Relaxed crystal structures

AsTeSe2 (P1), relaxed in r2SCAN+rVV10:
{"group": "P1", "cell": {"a": 4.751, "b": 6.366, "c": 9.634, "alpha": 86.72, "beta": 101.2, "gamma": 113.88}, "sites": [["As", "1a", 0, 0, 0], ["As", "1a", 0.3484, 0.4794, 0.7982], ["Te", "1a", 0.1979, 0.0906, 0.3862], ["Te", "1a", 0.1836, 0.5106, 0.4057], ["Se", "1a", -0.0894, 0.4643, 0.6159], ["Se", "1a", 0.069, 0.3996, -0.0064], ["Se", "1a", 0.5486, 0.8912, 0.8096], ["Se", "1a", 0.7209, 0.8876, 0.1947]]}

RbTaSe2 (P63/mmc), relaxed in r2SCAN+rVV10:
{"group": "P6_3/mmc", "cell": {"a": 3.585, "c": 16.844}, "sites": [["Rb", "2a", 0, 0, 0], ["Ta", "2b", 0, 0, 0.25], ["Se", "4f", "1/3", "2/3", 0.154]]}

RbIrSe2 (R-3m), relaxed in r2SCAN+rVV10:
{"group": "R-3m", "cell": {"a": 3.884, "c": 21.81}, "sites": [["Rb", "3a", 0, 0, 0], ["Ir", "3b", 0, 0, 0.5], ["Se", "6c", 0, 0, 0.2207]]}

BaHfSe2 (P63/mmc), relaxed in r2SCAN+rVV10:
{"group": "P6_3/mmc", "cell": {"a": 3.786, "c": 16.235}, "sites": [["Ba", "2a", 0, 0, 0], ["Hf", "2b", 0, 0, 0.25], ["Se", "4f", "1/3", "2/3", 0.1482]]}

CsNbSe2 (P63/mmc), relaxed in r2SCAN+rVV10:
{"group": "P6_3/mmc", "cell": {"a": 3.669, "c": 17.241}, "sites": [["Cs", "2a", 0, 0, 0], ["Nb", "2c", "1/3", "2/3", 0.25], ["Se", "4f", "1/3", "2/3", 0.6573]]}

RbNbSe2 (P21/m), relaxed in r2SCAN+rVV10:
{"group": "P2_1/m", "cell": {"a": 6.469, "b": 3.696, "c": 8.464, "beta": 106.27}, "sites": [["Rb", "2e", 0.7193, 0.25, 0.4849], ["Nb", "2e", 0.1903, 0.25, -0.0042], ["Se", "2e", 0.985, 0.25, 0.2185], ["Se", "2e", 0.5293, 0.25, 0.8369]]}

RbNbSe2 (R3m), relaxed in r2SCAN+rVV10:
{"group": "R3m", "cell": {"a": 3.623, "c": 25.055}, "sites": [["Rb", "3a", 0, 0, 0.8324], ["Nb", "3a", 0, 0, 0.0002], ["Se", "3a", 0, 0, 0.3978], ["Se", "3a", 0, 0, 0.269]]}

RbNbSe2 (Pnma), relaxed in r2SCAN+rVV10:
{"group": "Pnma", "cell": {"a": 7.986, "b": 3.497, "c": 16.127}, "sites": [["Rb", "4c", 0.0272, 0.25, 0.152], ["Nb", "4c", 0.0065, 0.25, 0.4283], ["Se", "4c", 0.1062, 0.25, 0.6787], ["Se", "4c", 0.2619, 0.25, 0.9664]]}
